Relaxed crystal structures

Cu2HfTe3 (C2/m), relaxed in r2SCAN:
{"group": "C2/m", "cell": {"a": 20.115, "b": 4.087, "c": 7.471, "beta": 92.51}, "sites": [["Hf", "4i", 0.6635, 0, 0.0743], ["Cu", "4i", 0.0506, 0, 0.2011], ["Cu", "4i", 0.5311, 0, 0.7098], ["Te", "4i", 0.0867, 0, 0.8731], ["Te", "4i", 0.5912, 0, 0.3935], ["Te", "4i", 0.2485, 0, 0.2301]]}

LuCuTe2 (P21/m), relaxed in r2SCAN:
{"group": "P2_1/m", "cell": {"a": 7.373, "b": 4.263, "c": 6.912, "beta": 91.18}, "sites": [["Lu", "2e", 0.7607, 0.25, -0.0201], ["Cu", "2e", 0.4172, 0.25, 0.3661], ["Te", "2e", 0.0784, 0.25, 0.2612], ["Te", "2e", 0.4058, 0.25, 0.7494]]}
